Relaxed crystal structures

Mg5Al2Te4Se4 (I-4m2), relaxed in r2SCAN+rVV10:
{"group": "I-4m2", "cell": {"a": 8.743, "c": 11.735}, "sites": [["Mg", "2b", 0, 0, 0.5], ["Mg", "8h", 0.2744, 0.7744, 0.25], ["Al", "4f", 0, 0.5, -0.0168], ["Se", "8i", 0.2603, 0, 0.1115], ["Te", "8i", 0.2611, 0, 0.6267]]}

LiMg2GaTe4 (I-4), relaxed in r2SCAN+rVV10:
{"group": "I-4", "cell": {"a": 6.301, "c": 12.619}, "sites": [["Li", "2a", 0, 0, 0], ["Mg", "2b", 0, 0, 0.5], ["Ga", "2c", 0, 0.5, 0.25], ["Mg", "2d", 0, 0.5, 0.75], ["Te", "8g", 0.2334, 0.2574, 0.1267]]}

LiMg2GaTe4 (Pmn21), relaxed in r2SCAN+rVV10:
{"group": "Pmn2_1", "cell": {"a": 9.027, "b": 7.674, "c": 7.3}, "sites": [["Mg", "4b", 0.2532, 0.328, 0], ["Li", "2a", 0, 0.8415, -0.0041], ["Ga", "2a", 0, 0.1735, 0.4997], ["Te", "4b", 0.2421, 0.3261, 0.3827], ["Te", "2a", 0, 0.8533, 0.3735], ["Te", "2a", 0, 0.1733, 0.8592]]}

NaMg2AlTe4 (Pc), relaxed in r2SCAN+rVV10:
{"group": "Pn", "cell": {"a": 9.012, "b": 8.02, "c": 7.468, "beta": 90.28}, "sites": [["Al", "2a", 0, 0.1672, 0.5], ["Mg", "2a", -0.004, 0.8469, -0.0034], ["Na", "2a", 0.2554, 0.3375, 0.004], ["Mg", "2a", 0.7474, 0.3198, 0.0002], ["Te", "2a", 0.2379, 0.3394, 0.407], ["Te", "2a", 0.7578, 0.3081, 0.3746], ["Te", "2a", 0.0096, 0.8649, 0.3709], ["Te", "2a", 0.9915, 0.1647, 0.8506]]}

Na2Mg4GaAlTe8 (P1), relaxed in r2SCAN+rVV10:
{"group": "P1", "cell": {"a": 9.006, "b": 8.024, "c": 7.469, "alpha": 90.06, "beta": 90.27, "gamma": 89.97}, "sites": [["Al", "1a", 0, 0.167, 0.5], ["Ga", "1a", 0.5007, 0.8328, 0.0008], ["Mg", "1a", 0.9965, 0.847, 0.9962], ["Mg", "1a", 0.4955, 0.1514, 0.4966], ["Na", "1a", 0.253, 0.337, 0.0062], ["Na", "1a", 0.7595, 0.6604, 0.503], ["Mg", "1a", 0.7456, 0.3192, 0.0003], ["Mg", "1a", 0.2494, 0.6804, 0.5003], ["Te", "1a", 0.238, 0.3393, 0.4085], ["Te", "1a", 0.7387, 0.6599, 0.9057], ["Te", "1a", 0.7572, 0.3064, 0.3743], ["Te", "1a", 0.2584, 0.6903, 0.8749], ["Te", "1a", 0.012, 0.8653, 0.3702], ["Te", "1a", 0.507, 0.1351, 0.8712], ["Te", "1a", 0.99, 0.1646, 0.8502], ["Te", "1a", 0.4949, 0.8331, 0.3519]]}

NaMg2GaTe4 (Pnma), relaxed in r2SCAN+rVV10:
{"group": "Pnma", "cell": {"a": 15.464, "b": 9.392, "c": 7.367}, "sites": [["Mg", "8d", 0.1533, 0.4996, 0.3398], ["Na", "4c", 0.3918, 0.75, 0.3926], ["Ga", "4c", 0.3984, 0.25, 0.3382], ["Te", "8d", 0.3234, 0.0212, 0.216], ["Te", "4c", 0.0565, 0.25, 0.3004], ["Te", "4c", 0.0864, 0.75, 0.1933]]}
